Relaxed point defects in Li2ZnSnS4 (Pmn21)

Each is one defect in a periodic cell, named by the atoms that it adds and removes. Nearby atoms may have rearranged, and its site needn't be the most stable one. Unless it was free, the lattice is the bulk crystal's, which may come from another functional.

S in place of one Zn atom (Li16S33Sn8Zn7, charge +2), loosely relaxed in r2SCAN+rVV10:
64
Lattice="7.6478 6.8975 -6.3664 7.6478 -6.8975 -6.3664 -7.6478 6.8975 -6.3664" pbc="T T T"
Li 5.711 5.73 -15.911
S 3.789 4.595 -15.107
S 7.638 4.576 -15.145
S 5.537 8.052 -15.125
Li 5.778 1.163 -12.776
Li 9.529 1.167 -12.759
Zn 3.865 4.551 -12.796
Li 1.989 1.067 -12.688
Li 13.324 1.079 -12.657
Sn 7.648 4.549 -12.743
Li 5.684 7.995 -12.712
Li 1.921 8.092 -12.743
S 3.847 2.369 -12.007
S 11.456 2.362 -11.982
S 5.696 5.726 -11.958
S 1.998 5.773 -11.983
S 7.648 2.321 -11.881
S 0.001 9.2 -11.89
S 3.84 9.235 -11.936
S 0.028 2.418 -11.713
Li 5.742 -1.141 -9.631
Li 9.553 -1.138 -9.627
S 0.058 2.324 -9.581
Zn 7.647 2.393 -9.558
Sn 11.307 2.399 -9.59
Sn 4.02 2.458 -9.629
Li -2.01 5.787 -9.592
Li 2.018 5.824 -9.601
Sn -3.819 9.245 -9.552
Zn -0.002 9.294 -9.566
Li 1.917 -1.181 -9.543
Li 5.767 5.816 -9.539
Sn 3.818 9.262 -9.534
S 0.033 4.295 -8.894
S 7.649 -2.379 -8.792
S 5.824 1.143 -8.795
S 9.44 1.135 -8.792
S 2.071 1.236 -8.816
S 7.645 4.566 -8.78
S -1.856 8.062 -8.804
S 1.856 8.078 -8.787
S 3.852 -2.283 -8.722
S -3.858 4.606 -8.701
S 3.859 4.635 -8.701
S 5.762 8.085 -8.698
Zn 3.791 -2.36 -6.406
Sn 7.659 -2.133 -6.419
Li 5.731 1.188 -6.372
Zn -3.866 4.494 -6.37
Zn 3.873 4.498 -6.365
Sn 7.652 4.529 -6.379
Li 1.939 1.109 -6.35
Sn 0.004 4.406 -6.251
S -1.923 5.695 -5.729
S 1.93 5.693 -5.723
S 1.953 -1.16 -5.611
S 5.669 -1.134 -5.611
S 3.803 2.332 -5.592
S -5.699 5.708 -5.572
S 5.706 5.707 -5.576
S -0.008 2.178 -5.49
Li 1.892 -1.109 -3.187
Zn 0.002 2.287 -3.121
S 1.887 1.168 -2.355

S in place of one Zn atom (Li16S33Sn8Zn7, charge +1, atomic moments summing to 0.7 μB), loosely relaxed in r2SCAN+rVV10:
64
Lattice="7.6478 6.8975 -6.3664 7.6478 -6.8975 -6.3664 -7.6478 6.8975 -6.3664" pbc="T T T"
Li 5.696 5.71 -15.957
S 7.614 4.555 -15.154
S 3.817 4.545 -15.1
S 5.508 7.903 -15.085
Li 1.945 1.099 -12.81
Li 5.751 1.158 -12.79
Sn 7.63 4.544 -12.752
Zn 3.833 4.557 -12.782
Li 13.301 1.134 -12.701
Li 9.513 1.155 -12.746
Li 1.883 8.035 -12.74
Li 5.638 8.002 -12.732
S 0.001 2.258 -12.142
S 11.409 2.34 -11.96
S 3.821 2.358 -12.002
S 1.935 5.709 -12.033
S 3.787 9.248 -11.952
S 7.616 2.314 -11.889
S 5.688 5.718 -11.947
S -0.008 9.219 -11.896
Li 2.04 5.853 -9.665
Li 1.866 -1.175 -9.558
Li 5.694 -1.125 -9.592
Sn 11.38 2.308 -9.554
Zn 7.636 2.391 -9.562
Sn 4.011 2.523 -9.643
Li -1.897 5.683 -9.612
Zn -0.013 9.271 -9.57
Sn 3.793 9.283 -9.554
Li 9.59 -1.117 -9.54
Li 5.806 5.84 -9.547
S 0.297 2.458 -9.279
S 7.639 -2.322 -8.891
S 5.768 1.176 -8.787
S 9.414 1.161 -8.776
S 7.669 4.571 -8.79
S -1.855 8.009 -8.828
S 1.849 8.074 -8.788
S 3.799 -2.273 -8.703
S 1.99 1.41 -8.653
S 0.22 4.438 -8.684
S -3.788 4.555 -8.712
S 3.885 4.692 -8.706
S 5.73 8.103 -8.75
Sn 7.648 -2.373 -6.484
Zn 3.824 -2.384 -6.367
Li 5.749 1.125 -6.357
Zn -3.848 4.512 -6.385
Zn 3.865 4.536 -6.36
Sn 7.66 4.551 -6.386
Li 1.895 1.144 -6.155
Sn 0.019 4.505 -6.161
S -1.954 5.744 -5.658
S 1.945 -1.175 -5.633
S 5.72 -1.199 -5.641
S 3.836 2.348 -5.623
S -5.688 5.739 -5.593
S 1.979 5.737 -5.601
S 5.714 5.733 -5.613
S -0.073 2.244 -5.491
Li 1.958 -1.176 -3.211
Sn 3.843 2.318 -3.215
Zn -0.017 2.336 -3.127
S 1.887 1.129 -2.476

S in place of one Sn atom (Li16S33Sn7Zn8, charge +1, atomic moments summing to 0.6 μB), loosely relaxed in r2SCAN+rVV10:
64
Lattice="7.6478 6.8975 -6.3664 7.6478 -6.8975 -6.3664 -7.6478 6.8975 -6.3664" pbc="T T T"
Li 5.724 5.741 -15.94
S 7.647 4.555 -15.171
S 5.749 8.04 -15.151
S 3.808 4.603 -15.069
Li 1.889 1.151 -12.772
Li 13.406 1.151 -12.772
Sn 7.647 4.536 -12.764
Li 5.714 8.059 -12.757
Li 5.762 1.13 -12.73
Li 9.531 1.13 -12.73
Zn 3.827 4.549 -12.723
Sn -0.001 4.579 -12.689
Li 1.896 8.017 -12.75
S 3.824 2.339 -11.995
S 11.47 2.337 -11.995
S 5.714 5.752 -11.987
S 3.809 9.223 -11.969
S 7.646 2.313 -11.882
S 1.954 5.731 -11.895
S -0.001 9.207 -11.893
S -0.001 2.337 -11.835
Li 1.922 -1.157 -9.574
Li 5.731 -1.141 -9.577
Li 9.561 -1.143 -9.578
Sn 3.831 2.346 -9.593
Sn 11.464 2.346 -9.593
Li 5.748 5.755 -9.571
Zn 0 9.267 -9.562
Sn 3.811 9.271 -9.564
Zn 0 2.256 -9.508
Zn 7.647 2.366 -9.549
Li -1.909 5.767 -9.466
Li 1.908 5.769 -9.468
S 5.808 8.097 -8.864
S 1.898 1.142 -8.785
S 5.77 1.153 -8.815
S 9.525 1.151 -8.817
S 7.647 4.547 -8.782
S -1.875 8.079 -8.773
S 1.874 8.078 -8.773
S 3.837 -2.295 -8.701
S 7.646 -2.261 -8.733
S -3.831 4.579 -8.734
S 3.829 4.579 -8.735
S 0.002 4.454 -8.48
Zn 3.819 -2.35 -6.355
Li 5.75 1.119 -6.382
Li 1.935 1.159 -6.392
Zn -3.871 4.478 -6.416
Zn 3.872 4.476 -6.419
Sn 7.647 4.546 -6.378
S 0.003 4.557 -6.364
S -1.911 5.616 -5.675
S 1.901 5.608 -5.68
S 1.932 -1.147 -5.62
S 3.838 2.326 -5.602
S 0.002 2.644 -5.618
S -5.685 5.738 -5.629
S 5.681 5.738 -5.629
S 5.691 -1.168 -5.527
Li 1.898 -1.143 -3.204
Sn 3.836 2.373 -3.198
Zn -0.001 2.478 -3.094
S 1.839 1.2 -2.498

Li in place of one S atom (Li17S31Sn8Zn8, charge -1), relaxed in r2SCAN+rVV10:
64
Lattice="7.6478 6.8975 -6.3664 7.6478 -6.8975 -6.3664 -7.6478 6.8975 -6.3664" pbc="T T T"
Li 5.869 5.709 -15.957
Sn 3.88 9.227 -15.934
S 3.886 4.539 -15.157
S 7.724 4.498 -15.153
S 5.835 8.049 -15.141
Zn 4.004 4.432 -12.871
Li 13.464 1.144 -12.776
Li 1.855 1.225 -12.776
Li 5.869 1.203 -12.781
Li 9.599 1.247 -12.799
Li 2.262 7.979 -12.729
Li 5.589 8.007 -12.719
Sn 7.417 4.711 -12.635
Sn 0.337 4.774 -12.589
S 3.867 2.331 -12.005
S 11.54 2.308 -11.968
S 0.132 9.176 -11.976
S 3.898 9.549 -12.013
S 7.746 2.308 -11.946
S -0.007 2.378 -11.934
S 4.033 6.378 -11.868
Li 2.285 5.813 -10.503
Li 5.578 5.844 -10.006
Zn 0.038 2.333 -9.653
Zn 7.711 2.341 -9.662
Li -1.872 5.738 -9.667
Li 1.93 -1.206 -9.571
Li 9.566 -1.161 -9.588
Sn 3.855 2.299 -9.582
Zn 0.026 9.298 -9.62
Sn 3.913 9.255 -9.636
Li 5.786 -1.191 -9.471
S 1.938 7.946 -8.993
S 7.601 4.557 -8.901
S 5.817 7.997 -8.857
S 1.907 1.148 -8.817
S 9.576 1.15 -8.778
S 5.818 1.173 -8.81
S 0.072 4.549 -8.77
S -3.778 4.594 -8.75
S 3.864 4.566 -8.759
S -1.816 8.031 -8.844
S 3.844 -2.359 -8.698
S 7.71 -2.348 -8.738
Li 1.975 5.766 -8.025
Sn 7.683 4.515 -6.491
Li 1.937 1.054 -6.376
Li 5.818 1.085 -6.373
Zn 3.919 4.464 -6.37
Zn -3.831 4.782 -6.414
Zn 3.871 -2.361 -6.342
Sn -0.091 4.455 -6.343
S 2.007 -1.205 -5.663
S 5.735 -1.183 -5.666
S 3.866 2.291 -5.655
S 1.953 5.675 -5.69
S 5.736 5.697 -5.653
S -5.756 5.829 -5.668
S -1.9 5.828 -5.587
S -0.017 2.236 -5.503
Li 1.943 -1.181 -3.302
Sn 3.871 2.283 -3.249
Zn 0.042 2.404 -3.126
S 1.922 1.131 -2.463

Li in place of one S atom (Li17S31Sn8Zn8, charge -3), relaxed in r2SCAN+rVV10:
64
Lattice="7.6478 6.8975 -6.3664 7.6478 -6.8975 -6.3664 -7.6478 6.8975 -6.3664" pbc="T T T"
Li 5.784 5.702 -15.758
S 3.709 4.516 -15.18
S 5.774 7.995 -15.07
S 7.679 4.496 -14.983
Li 13.439 1.05 -12.98
Li 9.495 1.241 -12.931
S 11.535 2.426 -12.889
Zn 3.244 4.433 -12.852
Li 5.837 1.249 -12.754
Sn 0.503 4.472 -12.783
Li 2.041 8.6 -12.812
Li 1.817 1.095 -12.724
Li 5.493 8.029 -12.701
Sn 7.681 4.839 -12.414
S 3.761 2.27 -12.003
S 4.622 5.927 -12.024
S -0.095 2.216 -11.925
S 7.742 2.329 -11.861
S -0.025 9.279 -11.902
S 3.862 9.43 -11.572
Li 3.465 7.149 -10.577
Li 5.758 5.574 -9.95
Sn 11.432 2.255 -9.818
Li 9.425 -1.204 -9.677
Li 5.891 -1.07 -9.599
Zn -0.113 2.248 -9.609
Sn 3.793 2.294 -9.598
Zn 7.756 2.251 -9.566
Li -1.98 5.651 -9.6
Li 1.768 -1.123 -9.528
Zn -0.04 9.323 -9.531
S 1.811 7.952 -9.053
S 5.813 7.824 -9.024
Sn 3.893 9.471 -9.001
S 7.58 -2.519 -8.862
S 3.874 -1.902 -8.845
S 1.839 1.191 -8.766
S 5.771 1.199 -8.79
S -0.01 4.48 -8.821
S 7.672 4.522 -8.844
S -1.891 8.016 -8.832
S 3.925 4.537 -8.722
S 9.465 0.988 -8.643
S -3.774 4.449 -8.526
Li 1.923 5.707 -8.354
Zn 4.162 -2.139 -6.508
Li 1.985 1.016 -6.355
Li 5.823 1.043 -6.378
Sn -0.101 4.419 -6.418
Zn 3.888 4.454 -6.373
Sn 7.595 4.592 -6.438
Zn -3.836 4.567 -6.254
S 1.923 5.679 -5.809
S 6.127 -1.214 -5.638
S -0.014 2.179 -5.607
S 3.868 2.28 -5.64
S 5.656 5.736 -5.567
S -5.777 5.751 -5.588
S -1.896 5.79 -5.629
S 2.407 -1.143 -5.482
Zn -0.02 2.229 -3.264
Sn 3.793 2.272 -3.231
Li 2.1 -1.247 -3.135
S 1.868 1.087 -2.427

Zn in place of one S atom (Li16S31Sn8Zn9, charge +2), loosely relaxed in r2SCAN+rVV10:
64
Lattice="7.6478 6.8975 -6.3664 7.6478 -6.8975 -6.3664 -7.6478 6.8975 -6.3664" pbc="T T T"
Sn 4.013 9.112 -15.974
Li 5.755 5.674 -15.858
S 5.94 7.986 -15.18
S 7.675 4.462 -15.138
S 3.807 4.549 -15.004
Li 1.954 10.2 -14.12
Li 9.561 1.099 -12.755
Zn 4.366 4.186 -12.844
Li 5.742 7.956 -12.764
Li 5.756 0.992 -12.679
Li 1.846 1.162 -12.679
Li 13.616 1.34 -12.694
Sn 7.799 4.477 -12.73
Sn 0.308 5.07 -12.664
Zn 1.682 7.642 -12.657
S 11.509 2.235 -11.975
S 3.646 8.968 -11.983
S 3.851 2.22 -11.915
S 7.677 2.233 -11.865
S 0.181 2.7 -11.9
S 5.818 5.659 -11.95
S -0.062 9.104 -11.883
Li 1.931 -1.193 -9.55
Li 9.542 -1.225 -9.629
Zn 7.559 2.242 -9.567
Zn 0.12 2.414 -9.63
Li -1.947 5.742 -9.559
Li 5.729 -1.269 -9.453
Sn 3.86 2.267 -9.507
Li 5.845 5.716 -9.542
Sn 3.813 9.117 -9.513
Zn -0.046 9.165 -9.491
S 1.89 1.129 -8.776
S 1.832 7.974 -8.811
S 5.786 7.993 -8.752
S 3.797 -2.437 -8.712
S 7.687 -2.303 -8.718
S 5.785 1.043 -8.735
S 9.584 1.097 -8.704
S 7.712 4.412 -8.687
S -0.069 4.524 -8.7
S 3.98 4.51 -8.687
Li 1.96 5.646 -8.661
S -1.92 8.017 -8.726
S -3.816 4.419 -8.633
Zn 3.955 -2.443 -6.37
Li 1.864 1.093 -6.333
Li 5.596 1.071 -6.331
Sn -0.054 4.417 -6.304
Zn 3.829 4.498 -6.344
Sn 7.509 4.543 -6.253
Zn -3.77 4.393 -6.248
S 1.918 5.691 -5.685
S 2.065 -1.238 -5.592
S 5.679 -1.155 -5.575
S 3.766 2.345 -5.553
S -5.716 5.601 -5.626
S 5.641 5.794 -5.551
S -1.993 5.6 -5.493
S -0.063 2.221 -5.405
Li 1.954 -1.154 -3.185
Sn 3.772 2.291 -3.151
Zn -0.003 2.407 -3.044
S 1.844 1.107 -2.365

Zn in place of one S atom (Li16S31Sn8Zn9, charge +4), loosely relaxed in r2SCAN+rVV10:
64
Lattice="7.6478 6.8975 -6.3664 7.6478 -6.8975 -6.3664 -7.6478 6.8975 -6.3664" pbc="T T T"
Li 5.779 5.663 -16.04
S 5.625 7.948 -15.209
S 3.861 4.575 -15.135
S 7.723 4.638 -15.133
Zn 4.352 4.364 -12.96
Li 1.867 1.062 -12.85
Li 5.675 1.191 -12.863
Li 5.711 8.044 -12.808
Li 9.497 1.308 -12.721
Sn 7.665 4.629 -12.735
Li 1.963 8.253 -12.727
Li 13.428 1.066 -12.386
S 11.469 2.427 -11.967
S 7.534 2.382 -11.906
S 3.616 2.52 -11.864
S 0.15 2.552 -11.897
S 5.699 5.818 -11.925
S 0.012 9.197 -11.872
S 3.914 9.297 -11.903
Zn 1.798 3.522 -10.311
Li 5.854 -1.138 -9.804
Li 9.732 -0.998 -9.712
Li -1.91 5.792 -9.658
Li 1.953 -1.031 -9.579
Zn -0.445 2.375 -9.612
Zn 7.742 2.418 -9.594
Sn 11.389 2.401 -9.561
Zn -0.014 9.364 -9.559
Sn 4.151 2.18 -9.487
Li 5.763 5.846 -9.463
Sn 3.805 9.448 -9.531
S 7.81 -2.236 -8.984
S 1.918 1.351 -8.979
S 3.8 4.506 -8.886
S 0.031 4.564 -8.927
S -1.847 8.084 -8.871
S 6.02 1.021 -8.762
S 9.519 1.175 -8.762
S 7.633 4.567 -8.801
S 1.907 8.228 -8.781
S -3.773 4.615 -8.727
S 3.972 -2.14 -8.605
Li 1.972 5.945 -8.362
Sn 6.525 -2.936 -7.126
Li 1.914 1.186 -6.545
Zn 3.838 4.474 -6.45
Zn -3.856 4.548 -6.409
Sn -0.052 4.528 -6.425
Sn 7.675 4.508 -6.402
Li 5.792 1.099 -6.347
Zn 3.605 -2.22 -6.207
S -1.968 5.794 -5.776
S 1.949 5.761 -5.841
S 5.662 -1.236 -5.696
S -0.001 2.28 -5.676
S 3.828 2.31 -5.716
S 5.676 5.661 -5.698
S -5.698 5.729 -5.613
S 1.849 -1.001 -5.533
Zn 0.213 2.478 -3.405
Sn 3.853 2.333 -3.309
Li 1.919 -1.127 -3.126
S 1.897 1.201 -2.497
S -1.753 1.728 -2.096

Zn in place of one S atom (Li16S31Sn8Zn9, charge -2), relaxed in r2SCAN+rVV10:
64
Lattice="7.6478 6.8975 -6.3664 7.6478 -6.8975 -6.3664 -7.6478 6.8975 -6.3664" pbc="T T T"
Li 5.709 5.728 -15.946
Sn 3.868 9.266 -15.933
S 7.652 4.365 -15.319
S 5.795 8.058 -15.14
S 3.788 4.641 -14.96
Li 1.745 8.972 -12.979
Sn 7.707 4.473 -12.898
Li 13.361 1.128 -12.808
Li 1.874 1.245 -12.765
Li 5.625 1.203 -12.679
Sn 0.087 4.631 -12.677
Li 5.733 8.053 -12.748
Sn -0.012 11.25 -12.664
Li 9.534 1.107 -12.507
Zn 3.785 4.878 -12.506
S 5.899 5.77 -12.071
S 11.446 2.291 -11.955
S 3.767 2.546 -11.953
S 3.855 9.354 -11.992
S -0.093 2.254 -11.935
S 7.596 2.291 -11.911
Zn 2.052 6.334 -11.783
S 0.379 7.872 -11.542
Li 1.88 -1.136 -9.673
Zn 0.01 2.321 -9.659
Li -1.909 5.793 -9.666
Li 5.807 5.755 -9.661
Li 9.511 -1.179 -9.572
Sn 3.835 2.347 -9.569
Zn 7.643 2.527 -9.579
Sn 3.875 9.267 -9.585
Li 5.737 -1.126 -9.53
Zn 0.109 8.964 -9.549
Sn -3.777 9.324 -9.496
S 5.808 8.052 -8.87
S 7.586 -2.359 -8.844
S 3.789 -2.295 -8.768
S 1.89 1.172 -8.766
S 5.816 1.206 -8.796
S 9.52 1.205 -8.824
S 0.005 4.534 -8.82
S 7.69 4.67 -8.835
S -3.78 4.596 -8.703
S 3.959 4.562 -8.678
S -1.906 8.034 -8.689
Li 1.997 5.778 -8.643
S 2.049 8.121 -8.517
Zn 3.788 -2.45 -6.437
Sn -0.049 4.492 -6.4
Li 5.901 0.96 -6.303
Li 2.045 1.145 -6.342
Zn 3.967 4.529 -6.331
Zn -3.867 4.696 -6.337
S 1.953 -1.217 -5.706
S 1.952 5.646 -5.692
S -5.693 5.889 -5.672
S 5.521 -1.28 -5.649
S 0.043 2.265 -5.567
S -1.916 5.768 -5.6
S 5.698 5.823 -5.605
S 4.015 2.353 -5.549
Li 1.954 -1.146 -3.251
Zn 0.035 2.402 -3.205
S 1.913 1.182 -2.485

Zn in place of one S atom (Li16S31Sn8Zn9, charge -4), loosely relaxed in r2SCAN+rVV10:
64
Lattice="7.6478 6.8975 -6.3664 7.6478 -6.8975 -6.3664 -7.6478 6.8975 -6.3664" pbc="T T T"
Sn 3.868 9.224 -15.946
Li 5.627 5.809 -15.777
S 3.816 4.349 -15.169
S 7.627 4.558 -15.133
S 5.653 7.964 -14.614
S 11.908 2.365 -13.014
Sn 0.284 4.192 -12.867
Zn 3.834 4.491 -12.885
Li 5.807 1.198 -12.775
Li 9.806 1.192 -12.794
Sn 7.746 4.511 -12.733
Li 1.975 8.072 -12.663
Sn 0.031 11.464 -12.741
Li 1.616 1.217 -12.175
Li 5.709 8.08 -12.173
S 5.747 5.533 -11.967
S 2.076 5.754 -12.024
S 3.756 2.305 -11.947
S 7.831 2.269 -11.875
S 0.003 9.236 -11.891
S 3.739 9.422 -11.828
Li 1.858 5.793 -9.651
Li 5.747 -1.036 -9.61
Li 5.72 5.579 -9.602
Zn -0.081 9.261 -9.556
Li 9.641 -1.163 -9.484
Li 1.776 -1.056 -9.535
Zn 7.726 2.289 -9.506
Sn 3.766 2.398 -9.539
Li -1.925 5.734 -9.473
S 5.663 7.933 -9.466
Zn -0.424 2.318 -9.422
Sn 3.76 9.38 -9.352
S 7.602 -2.227 -8.945
S 3.763 -2.021 -8.866
S 1.725 1.251 -8.916
S 5.733 1.213 -8.812
S 7.65 4.492 -8.783
S -1.791 8.019 -8.774
S 1.786 8.083 -8.816
S 0.023 4.527 -8.693
S 3.764 4.648 -8.726
S 9.465 1.105 -8.648
S -3.891 4.68 -8.592
Li 6.274 7.762 -7.187
Zn 3.928 -2.204 -6.55
Li 2.02 1.187 -6.483
Li 5.802 1.036 -6.364
Zn 3.917 4.555 -6.36
Zn -3.78 4.617 -6.337
Sn 0.117 4.632 -6.306
S 3.966 2.375 -5.813
S 5.771 5.861 -5.653
S 5.833 -1.325 -5.571
S 2.018 -1.165 -5.558
S -1.864 5.813 -5.596
S 2.093 5.828 -5.572
S 0.204 2.386 -5.47
S -5.716 5.735 -5.503
Zn 5.959 -4.002 -5.034
Sn 3.579 1.92 -3.268
Zn -0.038 2.438 -3.124
Li 1.845 -0.879 -2.902
S 0.938 1.04 -1.624

Zn in place of one S atom (Li16S31Sn8Zn9, charge -3, atomic moments summing to 0.6 μB), relaxed in r2SCAN+rVV10:
64
Lattice="7.6478 6.8975 -6.3664 7.6478 -6.8975 -6.3664 -7.6478 6.8975 -6.3664" pbc="T T T"
Li 5.648 5.793 -15.813
Sn 4.04 9.348 -15.835
S 3.835 4.37 -15.18
S 7.632 4.56 -15.152
S 5.749 7.966 -14.609
Li 13.866 0.857 -13.519
S 11.838 2.326 -12.952
Zn 3.826 4.485 -12.9
Li 5.796 1.178 -12.79
Li 9.736 1.161 -12.806
Sn 0.204 4.182 -12.773
Sn 7.713 4.51 -12.754
Li 1.964 8.058 -12.766
Li 1.694 1.161 -12.181
S 2.02 5.724 -12.054
Li 5.732 8.064 -12.139
S 3.781 2.311 -11.957
S 5.719 5.544 -11.966
S 7.79 2.27 -11.899
S 0.015 9.217 -11.924
S 3.733 9.377 -11.88
Li 1.886 5.794 -9.667
Li 5.778 -1.055 -9.58
Sn 3.83 2.407 -9.554
Li 5.723 5.596 -9.599
Zn -0.086 9.266 -9.587
Li 9.658 -1.176 -9.487
Li 1.797 -1.075 -9.52
Zn 7.761 2.322 -9.547
Li -1.939 5.79 -9.467
S 5.645 7.957 -9.434
Sn 3.718 9.358 -9.409
Zn -0.315 2.345 -9.333
S 3.784 -2.065 -8.881
S 1.776 1.252 -8.946
S 7.623 -2.249 -8.834
S 5.788 1.211 -8.813
S 9.623 1.181 -8.811
S 7.659 4.504 -8.796
S -1.803 8.046 -8.786
S 1.765 8.071 -8.833
S 0.011 4.56 -8.717
S 3.774 4.643 -8.721
S -3.898 4.751 -8.551
Zn 3.865 -2.242 -6.567
Li 2.02 1.17 -6.485
Li 5.791 1.047 -6.362
Zn 3.903 4.54 -6.35
Sn 7.672 4.559 -6.387
Zn -3.789 4.613 -6.287
Sn 0.104 4.606 -6.313
S 3.955 2.362 -5.809
S 5.764 5.844 -5.652
S 5.767 -1.33 -5.557
S 1.993 -1.173 -5.567
S -1.856 5.789 -5.577
S 2.061 5.8 -5.582
S 0.204 2.375 -5.455
S -5.724 5.7 -5.48
Zn 5.82 -3.93 -5.016
Sn 3.565 1.942 -3.265
Zn -0.038 2.435 -3.103
Li 1.812 -0.828 -2.912
S 0.899 1.043 -1.58

Zn in place of one Sn atom (Li16S32Sn7Zn9, charge -2), relaxed in r2SCAN+rVV10:
64
Lattice="7.6478 6.8975 -6.3664 7.6478 -6.8975 -6.3664 -7.6478 6.8975 -6.3664" pbc="T T T"
Li 5.721 5.761 -15.939
S 7.647 4.551 -15.156
S 5.769 8.056 -15.166
S 3.816 4.589 -15.073
Li 5.728 1.048 -12.718
Li 9.56 1.05 -12.714
Li 1.913 1.138 -12.721
Li 13.38 1.138 -12.722
Zn 3.814 4.54 -12.735
Sn 7.647 4.553 -12.743
Li 1.909 8.025 -12.735
Li 5.805 8.122 -12.714
S 3.838 2.355 -11.966
S 11.456 2.354 -11.966
S 1.947 5.725 -11.956
S 5.695 5.748 -11.99
S 3.803 9.246 -11.975
S -0.001 2.291 -11.86
S 7.646 2.315 -11.904
S -0.001 9.202 -11.89
Li 5.75 -1.156 -9.645
Li 9.545 -1.157 -9.644
Li 1.926 -1.137 -9.573
Zn 7.647 2.345 -9.566
Sn 3.818 2.354 -9.554
Sn 11.476 2.354 -9.554
Li 5.731 5.775 -9.56
Sn 3.833 9.249 -9.577
Zn 0 2.48 -9.49
Li -1.863 5.696 -9.5
Li 1.861 5.698 -9.501
Zn -0.001 9.243 -9.543
S 7.647 -2.358 -8.755
S 1.878 1.158 -8.8
S 5.775 1.161 -8.787
S 9.519 1.16 -8.787
S 7.647 4.544 -8.799
S -1.886 8.067 -8.796
S 1.884 8.066 -8.795
S 5.778 8.078 -8.777
S 3.831 -2.309 -8.706
S -3.851 4.583 -8.706
S 0 4.574 -8.722
S 3.849 4.584 -8.707
Zn 3.832 -2.358 -6.369
Sn 7.647 -2.378 -6.365
Li 5.738 1.127 -6.368
Sn 7.648 4.545 -6.385
Zn -0.001 4.564 -6.382
Li 1.842 1.225 -6.347
Zn -3.689 4.584 -6.337
Zn 3.688 4.586 -6.337
S 1.951 -1.15 -5.623
S 5.699 -1.173 -5.588
S 3.844 2.35 -5.61
S 0 2.386 -5.563
S -5.694 5.712 -5.624
S -1.9 5.728 -5.613
S 1.898 5.728 -5.613
S 5.694 5.713 -5.623
Zn 0 2.379 -3.325
Li 1.915 -1.122 -3.194
Sn 3.812 2.352 -3.212
S 1.87 1.18 -2.41

Sn in place of one S atom (Li16S31Sn9Zn8, charge -2), loosely relaxed in r2SCAN+rVV10:
64
Lattice="7.6478 6.8975 -6.3664 7.6478 -6.8975 -6.3664 -7.6478 6.8975 -6.3664" pbc="T T T"
Sn 3.909 9.319 -15.952
Li 5.721 5.827 -15.91
S 7.603 4.377 -15.295
S 5.92 8.221 -15.204
S 3.739 4.641 -15.036
Li 1.837 8.98 -13.049
Sn 7.657 4.475 -12.881
Li 13.247 1.11 -12.798
Li 5.816 8.074 -12.776
Li 1.831 1.114 -12.721
Li 5.568 1.115 -12.656
Zn 3.909 4.606 -12.713
Li 9.476 1.041 -12.476
S -0.14 2.235 -12.083
S 5.777 5.759 -12.094
S 11.379 2.319 -11.969
S 3.891 9.323 -12.005
S 7.528 2.292 -11.92
S 3.682 2.468 -11.911
S 0.383 7.983 -11.627
Sn 1.836 5.96 -11.372
Zn 0.125 2.534 -9.819
Li -1.775 5.787 -9.769
Li 9.449 -1.169 -9.725
Li 1.822 -1.108 -9.671
Li 5.858 5.773 -9.66
Zn 7.665 2.519 -9.595
Sn 3.865 9.263 -9.6
Li 5.665 -1.106 -9.497
Sn 3.871 2.388 -9.499
S 0.466 4.852 -9.533
Zn 0.082 8.973 -9.541
Sn -3.797 9.265 -9.507
S 7.554 -2.382 -8.928
S 9.574 1.207 -8.871
S 3.718 -2.298 -8.782
S 5.844 1.221 -8.768
S 1.872 1.252 -8.804
S 7.742 4.655 -8.842
S 5.757 8.037 -8.816
S -3.679 4.642 -8.699
S -1.904 8.019 -8.693
S 4.061 4.58 -8.607
S 2.022 8.115 -8.551
Li 2.09 5.766 -8.156
Sn -0.375 4.303 -6.667
Zn 3.703 -2.448 -6.473
Sn 7.577 -2.352 -6.507
Li 1.98 1.165 -6.351
Li 5.874 1.004 -6.321
Sn 7.457 4.297 -6.317
Zn -3.886 4.733 -6.284
Zn 3.827 4.569 -6.213
S 5.492 -1.273 -5.757
S 1.771 5.566 -5.771
S 1.898 -1.209 -5.696
S -5.843 5.749 -5.666
S 5.607 5.843 -5.551
S 3.986 2.337 -5.544
S -2.061 5.817 -5.455
S 0.064 2.126 -5.442
Li 2.012 -1.137 -3.218
Zn 0.017 2.31 -3.204
S 1.93 1.159 -2.396
